Relaxed structures: Ta(110) on N-ended Ta2N(−12−11) (ε-Fe2N structure)

The metal film is strained to fit the substrate, and the learned potential PET-MAD placed it. DFT then relaxed the substrate's upper half and the film's two nearest planes, with the rest of the film rigid.

The substrate's slab alone (24 N and 48 Ta atoms), relaxed in r2SCAN+rVV10:
72
Lattice="7.2167 0 0 2.8489 14.1494 0 0 0 27.7054" pbc="T T F"
N 7.007 1.796 5.5
N 3.145 6.513 5.501
N 8.431 8.871 5.5
N 4.569 13.588 5.501
Ta 7.266 3.865 5.649
Ta 5.224 6.359 5.649
Ta 8.691 10.94 5.649
Ta 6.649 13.434 5.649
Ta 1.958 1.602 5.676
Ta 3.382 8.676 5.676
Ta 4.875 1.981 5.88
Ta 2.906 4.387 5.88
Ta 6.299 9.056 5.88
Ta 4.33 11.462 5.88
Ta 8.278 6.776 5.95
Ta 9.702 13.851 5.95
N 6.759 5.533 6.813
N 8.183 12.608 6.813
Ta 7.16 1.908 7.843
Ta 5.253 4.3 7.81
Ta 3.284 6.641 7.844
Ta 8.584 8.983 7.843
Ta 6.677 11.374 7.81
Ta 4.708 13.716 7.844
N 5.013 2.166 7.97
N 3.113 4.486 7.971
N 6.437 9.24 7.97
N 4.537 11.561 7.971
Ta 4.836 0.018 8.198
Ta 2.894 2.368 8.208
Ta 0.973 4.736 8.197
Ta 6.26 7.093 8.198
Ta 4.318 9.442 8.208
Ta 2.398 11.811 8.197
N 1.424 1.166 9.18
N 2.849 8.241 9.18
Ta 5.22 2.312 10.129
Ta 3.297 4.66 10.129
Ta 6.644 9.386 10.129
Ta 4.721 11.734 10.129
Ta 8.61 7.049 10.199
Ta 10.035 14.123 10.199
N 5.065 0.176 10.375
N 1.173 4.93 10.375
N 6.489 7.251 10.375
N 2.597 12.005 10.375
Ta 2.927 0.447 10.511
Ta 1.016 2.781 10.511
Ta 6.257 5.122 10.54
Ta 4.351 7.522 10.511
Ta 2.441 9.855 10.511
Ta 7.681 12.197 10.54
N 4.735 3.876 11.488
N 6.159 10.951 11.488
Ta 3.233 2.647 12.396
Ta 4.658 9.722 12.396
Ta 5.227 0.345 12.538
Ta 1.371 5.056 12.538
Ta 6.652 7.42 12.538
Ta 2.795 12.131 12.538
Ta 6.292 3.037 12.612
Ta 4.219 5.569 12.612
Ta 7.717 10.111 12.612
Ta 5.644 12.644 12.612
N 3.087 0.566 12.834
Ta 0.91 0.745 12.796
N 1.164 2.914 12.834
N 4.511 7.641 12.834
Ta 2.334 7.819 12.796
N 2.589 9.989 12.834
N 8.124 6.651 13.644
N 9.549 13.726 13.644

The strained film alone (52 Ta atoms), relaxed in r2SCAN+rVV10:
52
Lattice="7.2167 0 0 2.8489 14.1494 0 0 0 27.7054" pbc="T T F"
Ta 3.511 0.715 15.985
Ta 0.955 1.803 15.985
Ta 5.615 2.892 15.985
Ta 3.058 3.98 15.985
Ta 7.719 5.069 15.985
Ta 5.162 6.157 15.985
Ta 2.606 7.246 15.985
Ta 7.266 8.334 15.985
Ta 4.709 9.422 15.985
Ta 2.153 10.511 15.985
Ta 6.813 11.599 15.985
Ta 4.256 12.688 15.985
Ta 8.917 13.776 15.985
Ta 1.182 0.17 18.197
Ta 5.842 1.258 18.197
Ta 3.286 2.347 18.197
Ta 0.729 3.435 18.197
Ta 5.389 4.524 18.197
Ta 2.833 5.612 18.197
Ta 7.493 6.7 18.197
Ta 4.936 7.789 18.197
Ta 2.38 8.877 18.197
Ta 7.04 9.966 18.197
Ta 4.484 11.054 18.197
Ta 9.144 12.142 18.197
Ta 6.587 13.231 18.197
Ta 3.512 0.714 20.505
Ta 0.955 1.802 20.505
Ta 5.615 2.891 20.505
Ta 3.059 3.979 20.505
Ta 7.719 5.068 20.505
Ta 5.163 6.156 20.505
Ta 2.606 7.244 20.505
Ta 7.266 8.333 20.505
Ta 4.71 9.421 20.505
Ta 2.153 10.51 20.505
Ta 6.814 11.598 20.505
Ta 4.257 12.686 20.505
Ta 8.917 13.775 20.505
Ta 1.182 0.17 22.835
Ta 5.842 1.258 22.835
Ta 3.285 2.347 22.835
Ta 0.729 3.435 22.835
Ta 5.389 4.523 22.835
Ta 2.833 5.612 22.835
Ta 7.493 6.7 22.835
Ta 4.936 7.789 22.835
Ta 2.38 8.877 22.835
Ta 7.04 9.965 22.835
Ta 4.483 11.054 22.835
Ta 9.144 12.142 22.835
Ta 6.587 13.231 22.835
